Relaxed structures: C2/c SrAl4O7(001) on I-43d Th3Sb4(110)

1 cell of SrAl4O7(001) on 1 of Th3Sb4(110), with [110] along [1-1-1]; the film is strained by +4.7% and +2.5% in the plane and −2.4% along its normal. The learned potential PET-MAD placed the film on the substrate, for up to three pairs of terminations. DFT then relaxed up to 6 Å on each side of the interface, with the rest of the substrate held and the rest of the film rigid, and the same atoms of each slab alone.

The interface (28 Al, 49 O, 28 Sb, 7 Sr and 21 Th atoms), relaxed in r2SCAN+rVV10:
133
Lattice="8.1685 0 0 -2.7228 7.7014 0 0 0 56" pbc="T T F"
Sb 1.761 0.184 6.957
Sb 6 2.664 7.843
Th 1.974 7.524 7.996
Th 6.002 5.675 8.765
Sb 2.898 4.56 8.941
Th 0.715 2.246 9.265
Sb 6.885 0.046 10.326
Sb 2.797 0.008 10.371
Th 4.749 2.503 11.003
Sb -0.882 4.379 11.318
Th 2.071 5.739 11.863
Sb 1.796 2.54 12.5
Th -2.042 7.22 12.732
Sb 5.881 0.695 13.566
Sb 4.519 4.546 13.566
Th -0.681 3.369 14.399
Sb 0.435 6.391 14.631
Th 3.404 1.925 15.233
Sb 0.435 0.615 15.835
Th 3.404 6.257 16.067
Sb 1.418 3.851 16.901
Sb 5.502 3.851 16.901
Th -0.681 6.257 17.734
Sb 4.519 0.615 17.966
Th -0.681 1.925 18.568
Sb 4.519 6.391 19.17
Th 3.404 3.369 19.402
Sb 1.796 0.695 20.235
Sb 0.435 4.546 20.235
Th 2.042 7.22 21.069
Sb 5.881 2.54 21.301
Th -2.042 5.776 21.903
Sb 3.158 4.466 22.505
Th 0.681 2.407 22.736
Sb 2.779 0 23.57
Sb 6.864 0 23.57
Th 4.765 2.407 24.404
Sb -0.937 4.449 24.628
Th 2.046 5.763 25.271
Sb 1.731 2.54 25.78
Th -1.983 7.173 26.101
Sb 5.962 0.621 26.884
Sb 4.477 4.59 26.937
Th -0.813 3.355 27.706
Sb 0.532 6.184 28.137
Th 3.4 1.711 28.258
Sb 0.568 0.847 29.193
Th 3.544 6.288 29.655
Sb 5.126 3.457 30.177
O 2.396 5.329 31.216
O 3.918 7.328 31.976
O -0.252 2.541 32.111
Sr 2.177 2.917 32.086
Al 6.545 3.573 32.38
O 1.41 0.454 32.453
Al 7.86 0.826 32.458
Al 2.772 6.179 32.704
O -1.223 5.194 32.993
Al -0.546 6.77 33.095
O 1.225 6.8 33.351
O 5.604 2.838 33.68
O 3.305 5.063 33.947
O 7.639 0.869 34.321
O 1.828 2.709 34.686
Al 6.131 1.696 34.868
O -0.695 7.352 34.922
Al 1.067 1.19 35.08
Sr 5.649 4.914 35.098
Al 1.085 7.06 35.136
Al 2.507 4.213 35.271
O 4.911 0.611 35.542
O 1.36 5.473 35.908
O 6.545 2.753 36.216
O 3.691 4.003 36.569
O 0.743 1.267 36.884
O 5.392 6.139 37.318
Al -0.427 2.53 37.45
Sr 4.481 1.707 37.693
Al 0.967 5.571 37.665
O 0.112 7.112 37.69
Al -1.631 7.403 37.72
Al 4.144 5.057 37.926
O 0.17 4.066 38.066
O 2.572 5.755 38.489
O 6.844 1.765 38.761
O 4.732 4.025 39.214
O 0.837 0.035 39.485
O 3.242 1.721 39.911
Al 7.432 0.732 40.049
Al 2.44 0.219 40.311
Sr -1.073 4.08 40.282
Al 2.317 6.086 40.255
O 0.574 6.38 40.282
Al 3.835 3.259 40.524
O 3.463 7.35 40.658
O 2.664 4.521 41.091
O -0.314 1.837 41.356
O 5.007 3.045 41.809
O 2.026 0.359 42.075
O -1.493 5.231 42.51
Al 0.857 1.622 42.641
Sr 5.764 0.8 42.884
Al 2.25 4.663 42.856
O 1.395 6.205 42.881
Al -0.348 6.496 42.911
Al 5.427 4.15 43.117
O 1.453 3.158 43.258
O 3.855 4.847 43.68
O -0.041 0.858 43.952
O 6.028 3.138 44.402
O -0.57 6.847 44.662
O 4.539 0.899 45.041
Al -2.133 7.551 45.275
Al 3.654 5.215 45.44
Sr 0.247 2.992 45.475
Al 0.963 7.19 45.526
Al 5.105 2.409 45.724
O 1.901 5.613 45.73
O 4.826 6.421 45.864
O 3.928 3.669 46.261
O 1.127 0.952 46.504
O 6.331 2.316 46.992
O 0.667 7.201 47.286
Al 1.219 5.547 47.535
O -0.089 4.411 47.562
Al 6.576 3.724 47.944
Al 2.144 0.699 47.996
Al 3.618 3.697 48.108
O 3.009 2.149 48.369
O 2.664 5.157 48.354
Sr 4.656 6.885 48.395
O 5.189 4.34 48.672
O -1.544 7.543 49.099

The slab of I-43d Th3Sb4(110) alone (28 Sb and 21 Th atoms), relaxed in r2SCAN+rVV10:
49
Lattice="8.1685 0 0 -2.7228 7.7014 0 0 0 38.4" pbc="T T F"
Sb 1.761 0.184 7.584
Sb 6 2.664 8.47
Th 1.974 7.524 8.623
Th 6.002 5.675 9.392
Sb 2.898 4.56 9.568
Th 0.715 2.246 9.892
Sb 2.797 0.008 10.999
Sb 6.885 0.046 10.953
Th 4.749 2.503 11.63
Sb -0.882 4.379 11.945
Th 2.071 5.739 12.491
Sb 1.796 2.54 13.127
Th -2.042 7.22 13.359
Sb 5.881 0.695 14.193
Sb 4.519 4.546 14.193
Th -0.681 3.369 15.027
Sb 0.435 6.391 15.258
Th 3.404 1.925 15.86
Sb 0.435 0.615 16.462
Th 3.404 6.257 16.694
Sb 1.418 3.851 17.528
Sb 5.502 3.851 17.528
Th -0.681 6.257 18.361
Sb 4.519 0.615 18.593
Th -0.681 1.925 19.195
Sb 4.519 6.391 19.797
Th 3.404 3.369 20.029
Sb 1.796 0.695 20.862
Sb 0.435 4.546 20.862
Th 2.042 7.22 21.696
Sb 5.881 2.54 21.928
Th -2.042 5.776 22.53
Sb 3.158 4.466 23.132
Th 0.681 2.407 23.363
Sb 2.779 0 24.197
Sb 6.864 0 24.197
Th 4.765 2.407 25.031
Sb -0.935 4.449 25.286
Th 2.017 5.772 25.887
Sb 1.723 2.552 26.456
Th -1.954 7.212 26.727
Sb 4.498 4.539 27.431
Sb 5.898 0.669 27.467
Th -0.867 3.345 28.461
Sb 0.61 6.17 28.823
Th 3.348 1.771 29.014
Th 3.695 6.254 29.817
Sb 0.496 0.753 29.877
Sb 5.038 3.616 30.831

The strained slab of C2/c SrAl4O7(001) alone (28 Al, 49 O and 7 Sr atoms), relaxed in r2SCAN+rVV10:
84
Lattice="8.1685 0 0 -2.7228 7.7014 0 0 0 30.72" pbc="T T F"
O 2.317 4.794 6.56
O -0.221 2.36 6.962
Sr 2.352 2.698 7.18
O 1.398 0.257 7.308
O 3.88 7.291 7.271
Al 7.871 0.667 7.534
Al 6.925 3.471 7.706
Al 2.812 5.986 7.654
O -1.112 5.12 8.092
Al -0.465 6.728 8.116
O 1.273 6.757 8.371
O 5.686 2.778 8.669
O 3.399 5.131 9.152
O 7.75 0.951 9.386
O 1.873 2.715 9.756
Al 6.176 1.645 9.928
O -0.632 7.391 9.923
Al 1.168 7.028 10.126
Al 1.135 1.207 10.197
Sr 5.603 4.954 10.168
Al 2.529 4.234 10.356
O 4.94 0.604 10.608
O 1.349 5.469 10.989
O 6.557 2.749 11.258
O 3.684 3.973 11.68
O 0.728 1.268 11.964
O 5.378 6.14 12.398
Al -0.441 2.531 12.53
Al 0.953 5.571 12.745
Sr 4.466 1.708 12.772
O 0.097 7.113 12.769
Al -1.645 7.404 12.799
Al 4.129 5.058 13.006
O 0.155 4.066 13.146
O 2.558 5.756 13.569
O 6.83 1.766 13.841
O 4.718 4.026 14.294
O 0.822 0.036 14.565
O 3.228 1.722 14.991
Al 7.418 0.733 15.128
Al 2.303 6.087 15.335
Al 2.425 0.22 15.391
Sr -1.088 4.08 15.362
O 0.559 6.38 15.361
Al 3.821 3.26 15.604
O 3.449 7.351 15.738
O 2.65 4.522 16.171
O -0.328 1.838 16.436
O 4.993 3.046 16.888
O 2.011 0.36 17.155
O -1.508 5.232 17.59
Al 0.842 1.623 17.721
Al 2.236 4.664 17.936
Sr 5.75 0.801 17.964
O 1.38 6.206 17.961
Al -0.362 6.497 17.991
Al 5.412 4.151 18.197
O 1.439 3.159 18.337
O 3.841 4.848 18.76
O -0.055 0.859 19.032
O 6.013 3.139 19.482
O -0.584 6.848 19.742
O 4.524 0.9 20.121
Al -2.147 7.552 20.355
Al 3.64 5.216 20.52
Sr 0.233 2.993 20.555
Al 0.948 7.191 20.606
Al 5.091 2.41 20.804
O 1.887 5.614 20.81
O 4.812 6.421 20.944
O 3.914 3.67 21.341
O 1.112 0.953 21.584
O 6.317 2.316 22.072
O 0.652 7.202 22.366
O -0.103 4.412 22.641
Al 1.205 5.548 22.615
Al 6.562 3.725 23.024
Al 2.13 0.7 23.076
Al 3.604 3.698 23.188
O 2.994 2.15 23.448
O 2.649 5.158 23.434
Sr 4.641 6.886 23.475
O 5.174 4.341 23.752
O -1.558 7.544 24.178
